Relaxed point defects in MgZn4Te5 (P3m1)

Each is one defect in a periodic cell, named by the atoms that it adds and removes. Nearby atoms may have rearranged, and its site needn't be the most stable one. Unless it was free, the lattice is the bulk crystal's, which may come from another functional.

In in place of one Mg atom (InMg7Te40Zn32, charge -1), loosely relaxed in r2SCAN+rVV10:
80
Lattice="8.6608 0 0 4.3304 7.5005 0 0 0 35.871" pbc="T T T"
Mg 6.518 3.707 0.044
Mg 4.306 7.426 0.022
Mg 2.125 3.681 0.056
Te 8.713 7.365 2.727
Te 2.123 3.534 2.806
Te 6.549 3.569 2.789
Te 4.361 7.311 2.757
Zn 10.866 6.037 3.647
Zn 6.573 6.067 3.627
Zn 4.353 2.332 3.66
Zn 8.657 2.25 3.862
Te 10.711 6.181 6.235
Te 6.594 6.255 6.205
Te 4.322 2.63 6.257
Te 8.566 1.897 6.416
Mg 10.522 3.601 7.171
Mg 6.743 3.703 7.172
Mg 4.34 0.101 7.31
In 4.333 5.602 8.087
Te 4.306 0.127 10.123
Te 6.541 3.91 10.096
Te 10.766 3.889 10.105
Te 8.625 0.252 10.271
Zn 4.338 2.645 10.897
Zn 6.433 6.403 11.002
Zn 10.843 6.381 11.007
Zn 8.653 2.71 11.144
Te 4.33 2.681 13.621
Te 6.493 6.414 13.688
Te 10.801 6.407 13.696
Te 8.667 2.673 13.782
Zn 4.313 0.207 14.521
Zn 8.636 0.161 14.521
Zn 6.469 3.936 14.547
Zn 10.843 3.936 14.559
Te 4.349 0.118 17.204
Te 8.68 0.093 17.212
Te 6.512 3.855 17.222
Te 10.855 3.862 17.229
Zn 4.36 2.589 18.091
Zn 8.693 2.576 18.057
Zn 6.528 6.34 18.075
Zn 10.848 6.348 18.078
Te 8.652 2.622 20.727
Te 6.484 6.374 20.742
Te 10.812 6.374 20.743
Te 4.324 2.622 20.753
Zn 4.309 0.135 21.612
Zn 8.64 0.141 21.602
Zn 6.483 3.888 21.605
Zn 10.804 3.887 21.605
Te 4.337 0.036 24.26
Te 8.667 0.037 24.254
Te 6.503 3.789 24.256
Te 10.832 3.787 24.256
Zn 4.346 2.516 25.13
Zn 8.676 2.515 25.131
Zn 6.51 6.266 25.132
Zn 10.842 6.266 25.132
Te 4.317 2.532 27.771
Te 8.646 2.527 27.771
Te 6.484 6.282 27.773
Te 10.811 6.28 27.772
Zn 4.308 0.048 28.661
Zn 8.637 0.042 28.658
Zn 6.472 3.796 28.655
Zn 10.801 3.794 28.653
Te 2.185 3.681 31.28
Te 6.52 3.684 31.282
Te 4.35 7.426 31.284
Te 8.682 7.439 31.289
Zn 4.363 2.418 32.178
Zn 8.693 2.406 32.168
Zn 6.529 6.159 32.178
Zn 10.855 6.155 32.178
Te 8.645 2.428 34.777
Te 4.323 2.513 34.79
Te 6.49 6.21 34.788
Te 10.797 6.181 34.789
Mg 8.654 7.497 35.859

In in place of one Mg atom (InMg17Te90Zn72, charge +1), relaxed in r2SCAN+rVV10:
180
Lattice="12.9912 0 0 6.4956 11.2507 0 0 0 35.871" pbc="T T T"
Mg 4.371 0.045 0.026
Mg 8.651 0.034 0.031
In 13.012 0.048 0.012
Mg 2.22 3.806 0.032
Mg 6.52 3.756 0.006
Mg 10.792 3.808 0.041
Mg 4.375 7.482 0.03
Mg 8.678 7.472 0.036
Mg 13.025 7.53 0.026
Te 2.194 3.748 2.8
Te 6.511 3.739 2.791
Te 10.83 3.743 2.807
Te 4.35 7.475 2.803
Te 8.675 7.482 2.806
Te 13.008 7.485 2.802
Te 6.512 11.245 2.822
Te 10.851 11.248 2.797
Te 15.16 11.245 2.802
Zn 4.352 2.491 3.714
Zn 8.66 2.488 3.713
Zn 13.01 2.545 3.686
Zn 6.508 6.225 3.719
Zn 10.845 6.242 3.711
Zn 15.165 6.24 3.714
Zn 8.724 9.964 3.685
Zn 13 9.973 3.704
Zn 17.282 9.953 3.687
Te 4.346 2.524 6.327
Te 8.678 2.522 6.327
Te 13.006 2.52 6.303
Te 6.514 6.269 6.331
Te 10.846 6.277 6.326
Te 15.175 6.276 6.327
Te 8.666 10.026 6.3
Te 13.003 10.023 6.321
Te 17.341 10.024 6.301
Mg 4.335 0.019 7.399
Mg 8.676 0.018 7.401
Mg 13.002 0.025 7.405
Mg 6.511 3.768 7.414
Mg 10.843 3.773 7.403
Mg 15.165 3.773 7.403
Mg 4.349 7.528 7.403
Mg 8.678 7.53 7.403
Mg 13.007 7.526 7.412
Te 2.17 3.74 10.179
Te 6.501 3.739 10.186
Te 10.832 3.741 10.179
Te 4.337 7.492 10.179
Te 8.667 7.493 10.179
Te 12.998 7.491 10.185
Te 6.5 11.241 10.178
Te 10.829 11.24 10.177
Te 15.162 11.24 10.178
Zn 4.329 2.485 11.076
Zn 8.662 2.486 11.076
Zn 12.991 2.49 11.077
Zn 6.497 6.239 11.075
Zn 10.826 6.238 11.076
Zn 15.159 6.237 11.076
Zn 8.662 9.988 11.078
Zn 12.99 9.989 11.076
Zn 17.32 9.986 11.077
Te 4.333 2.519 13.705
Te 8.665 2.52 13.705
Te 12.994 2.521 13.707
Te 6.5 6.271 13.705
Te 10.829 6.27 13.706
Te 15.161 6.27 13.706
Te 8.664 10.022 13.707
Te 12.994 10.022 13.705
Te 17.325 10.021 13.706
Zn 4.337 0.024 14.583
Zn 8.667 0.023 14.583
Zn 12.998 0.024 14.583
Zn 6.502 3.773 14.58
Zn 10.832 3.774 14.583
Zn 15.163 3.773 14.582
Zn 8.667 7.523 14.582
Zn 12.998 7.524 14.58
Zn 17.329 7.523 14.581
Te 6.49 3.744 17.219
Te 10.821 3.745 17.222
Te 15.152 3.744 17.22
Te 4.326 7.494 17.22
Te 8.656 7.494 17.221
Te 12.986 7.494 17.22
Te 10.821 11.245 17.222
Te 15.151 11.245 17.222
Te 19.482 11.245 17.222
Zn 4.322 2.491 18.095
Zn 8.652 2.49 18.095
Zn 12.983 2.491 18.095
Zn 6.487 6.24 18.095
Zn 10.818 6.241 18.096
Zn 15.148 6.241 18.095
Zn 8.652 9.991 18.096
Zn 12.982 9.99 18.096
Zn 17.313 9.99 18.095
Te 4.334 2.497 20.739
Te 8.664 2.497 20.739
Te 12.995 2.497 20.739
Te 6.499 6.246 20.739
Te 10.83 6.247 20.74
Te 15.16 6.247 20.739
Te 8.664 9.997 20.74
Te 12.994 9.997 20.74
Te 17.325 9.997 20.739
Zn 2.173 3.747 21.607
Zn 6.503 3.747 21.608
Zn 10.834 3.747 21.607
Zn 4.338 7.497 21.606
Zn 8.668 7.497 21.607
Zn 12.999 7.497 21.607
Zn 6.503 11.248 21.607
Zn 10.834 11.248 21.607
Zn 15.164 11.247 21.607
Te 2.164 3.736 24.255
Te 6.494 3.734 24.256
Te 10.823 3.736 24.255
Te 4.33 7.485 24.254
Te 8.658 7.485 24.254
Te 12.99 7.486 24.256
Te 6.492 11.238 24.256
Te 10.824 11.236 24.256
Te 15.155 11.235 24.255
Zn 4.324 2.483 25.12
Zn 8.655 2.482 25.12
Zn 12.985 2.486 25.117
Zn 6.49 6.232 25.119
Zn 10.82 6.235 25.118
Zn 15.152 6.233 25.119
Zn 8.654 9.984 25.117
Zn 12.985 9.984 25.12
Zn 17.315 9.983 25.117
Te 4.339 2.506 27.774
Te 8.673 2.505 27.773
Te 13.002 2.51 27.771
Te 6.508 6.254 27.773
Te 10.838 6.259 27.771
Te 15.171 6.259 27.773
Te 8.667 10.006 27.771
Te 12.998 10.01 27.772
Te 17.33 10.007 27.772
Zn 0.01 0.01 28.618
Zn 4.339 0.008 28.631
Zn 8.672 0.006 28.632
Zn 2.182 3.762 28.634
Zn 6.511 3.755 28.63
Zn 10.839 3.761 28.631
Zn 4.351 7.508 28.632
Zn 8.676 7.507 28.63
Zn 13.009 7.511 28.628
Te 0.006 0.004 31.288
Te 2.178 3.75 31.291
Te 6.503 3.739 31.284
Te 10.828 3.752 31.29
Te 4.347 7.494 31.291
Te 8.67 7.49 31.289
Te 13.007 7.495 31.28
Te 10.834 11.243 31.289
Te 15.161 11.242 31.289
Zn 8.663 2.49 32.148
Zn 12.994 2.503 32.111
Zn 10.841 6.253 32.147
Zn 8.657 9.993 32.101
Zn 12.993 9.983 32.148
Zn 17.329 9.995 32.11
Zn 4.337 2.49 32.15
Zn 6.506 6.231 32.152
Zn 15.167 6.249 32.151
Te 4.342 2.525 34.792
Te 8.687 2.513 34.792
Te 13.003 2.593 34.805
Te 6.529 6.257 34.792
Te 10.862 6.286 34.793
Te 15.183 6.289 34.793
Te 8.704 9.988 34.799
Te 13.008 10.022 34.793
Te 17.32 9.996 34.802

In in place of one Mg atom (InMg17Te90Zn72, atomic moments summing to 0.6 μB), relaxed in r2SCAN+rVV10:
180
Lattice="12.9912 0 0 6.4956 11.2507 0 0 0 35.871" pbc="T T T"
Mg 4.183 0.024 0.01
Mg 2.2 3.79 0.001
Mg 4.331 7.473 0.004
Mg 8.572 7.651 0.01
In 12.523 0.311 0.172
Te 2.221 3.697 2.786
Te 6.564 3.71 2.778
Te 10.92 3.681 2.769
Te 4.403 7.465 2.788
Te 8.743 7.454 2.8
Te 13.06 7.459 2.776
Te 10.914 11.201 2.798
Te 15.268 11.205 2.758
Te 6.653 11.146 3.021
Zn 13.065 2.439 3.725
Zn 4.397 2.451 3.667
Zn 8.731 2.453 3.651
Zn 6.569 6.208 3.672
Zn 10.908 6.175 3.655
Zn 15.225 6.202 3.657
Zn 17.398 9.946 3.727
Zn 13.1 9.962 3.652
Zn 8.836 9.898 3.809
Te 4.393 2.47 6.305
Te 8.73 2.47 6.29
Te 6.563 6.226 6.308
Te 10.903 6.212 6.294
Te 15.221 6.223 6.295
Te 13.074 9.974 6.29
Te 13.064 2.482 6.354
Te 8.78 9.944 6.426
Te 17.382 9.961 6.353
Mg 2.245 3.734 7.394
Mg 6.563 3.719 7.367
Mg 10.881 3.724 7.389
Mg 8.74 7.422 7.418
Mg 4.391 7.452 7.394
Mg 13.057 7.475 7.373
Mg 6.573 11.215 7.38
Mg 10.945 11.236 7.418
Mg 15.217 11.23 7.39
Te 2.187 3.73 10.174
Te 6.52 3.73 10.156
Te 10.845 3.731 10.171
Te 4.35 7.477 10.174
Te 8.682 7.471 10.191
Te 13.012 7.482 10.16
Te 6.517 11.227 10.166
Te 10.858 11.237 10.19
Te 15.175 11.234 10.171
Zn 4.353 2.487 11.064
Zn 8.676 2.48 11.061
Zn 13.007 2.473 11.055
Zn 6.508 6.22 11.064
Zn 10.85 6.226 11.066
Zn 15.168 6.228 11.058
Zn 8.679 9.98 11.055
Zn 13.015 9.975 11.067
Zn 17.339 9.978 11.055
Te 4.355 2.5 13.698
Te 8.682 2.497 13.694
Te 13.015 2.494 13.691
Te 6.517 6.243 13.698
Te 10.853 6.244 13.7
Te 15.178 6.246 13.694
Te 8.686 9.998 13.692
Te 13.02 9.993 13.7
Te 17.347 9.995 13.691
Zn 4.359 0 14.568
Zn 8.691 0 14.571
Zn 2.189 3.75 14.571
Zn 6.521 3.75 14.578
Zn 10.852 3.746 14.571
Zn 4.353 7.499 14.57
Zn 8.687 7.5 14.567
Zn 13.018 7.498 14.577
Zn 6.523 11.249 14.569
Te 2.159 3.738 17.209
Te 6.49 3.74 17.214
Te 10.82 3.739 17.209
Te 4.323 7.489 17.208
Te 8.655 7.49 17.206
Te 12.985 7.489 17.214
Te 6.489 11.239 17.208
Te 10.819 11.239 17.207
Te 15.151 11.239 17.209
Zn 4.32 2.485 18.085
Zn 8.652 2.485 18.088
Zn 12.981 2.485 18.087
Zn 6.485 6.238 18.086
Zn 10.814 6.236 18.086
Zn 15.147 6.235 18.088
Zn 8.65 9.986 18.085
Zn 12.98 9.988 18.086
Zn 17.312 9.986 18.087
Te 4.33 2.498 20.725
Te 8.661 2.499 20.727
Te 12.992 2.498 20.726
Te 6.496 6.248 20.726
Te 10.826 6.248 20.726
Te 15.157 6.248 20.727
Te 8.661 10 20.726
Te 12.992 10 20.725
Te 17.322 9.998 20.727
Zn 0.003 0.001 21.602
Zn 4.333 0.001 21.598
Zn 8.663 0.001 21.602
Zn 2.169 3.75 21.602
Zn 6.498 3.751 21.598
Zn 10.829 3.751 21.601
Zn 4.334 7.5 21.603
Zn 8.663 7.502 21.598
Zn 12.994 7.501 21.598
Te 4.309 0.008 24.239
Te 8.637 0.008 24.243
Te 12.968 0.013 24.244
Te 6.474 3.76 24.239
Te 10.803 3.766 24.242
Te 15.14 3.756 24.243
Te 8.638 7.515 24.238
Te 12.969 7.51 24.238
Te 17.306 7.507 24.244
Zn 4.312 2.503 25.119
Zn 8.634 2.51 25.108
Zn 12.963 2.515 25.114
Zn 6.478 6.256 25.118
Zn 10.796 6.267 25.116
Zn 15.13 6.259 25.102
Zn 8.634 10.013 25.115
Zn 12.963 10.008 25.12
Zn 17.295 10.009 25.115
Te 8.628 2.531 27.747
Te 15.118 6.287 27.74
Te 4.306 2.516 27.759
Te 12.958 2.543 27.753
Te 6.479 6.274 27.758
Te 10.786 6.3 27.758
Te 8.622 10.036 27.757
Te 12.944 10.029 27.761
Te 17.286 10.025 27.754
Zn 8.62 0.032 28.609
Zn 12.956 0.045 28.615
Zn 6.466 3.777 28.637
Zn 10.789 3.804 28.61
Zn 15.142 3.793 28.603
Zn 12.961 7.532 28.639
Zn 17.298 7.515 28.606
Zn 4.286 0.026 28.663
Zn 8.627 7.552 28.665
Te 8.564 0.032 31.247
Te 10.741 3.819 31.247
Te 15.136 3.784 31.238
Te 17.279 7.495 31.24
Te 4.241 0.013 31.311
Te 12.91 0.048 31.253
Te 6.449 3.77 31.28
Te 12.946 7.521 31.282
Te 8.599 7.571 31.31
Zn 12.924 2.572 32.015
Zn 17.226 10.011 32.02
Zn 8.612 2.518 32.144
Zn 15.112 6.266 32.145
Zn 4.281 2.515 32.155
Zn 6.452 6.27 32.155
Zn 10.763 6.304 32.169
Zn 12.911 10.015 32.167
Zn 8.543 10.065 32.236
Te 12.998 2.752 34.631
Te 17.16 9.898 34.639
Te 4.343 2.525 34.793
Te 8.701 2.484 34.783
Te 6.497 6.248 34.792
Te 15.131 6.285 34.785
Te 10.732 6.368 34.806
Te 12.864 10.041 34.804
Te 8.373 10.192 34.883
Mg 10.812 3.842 35.849
Mg 15.098 11.221 35.837
Mg 6.538 3.739 35.859
Mg 12.962 7.529 35.858
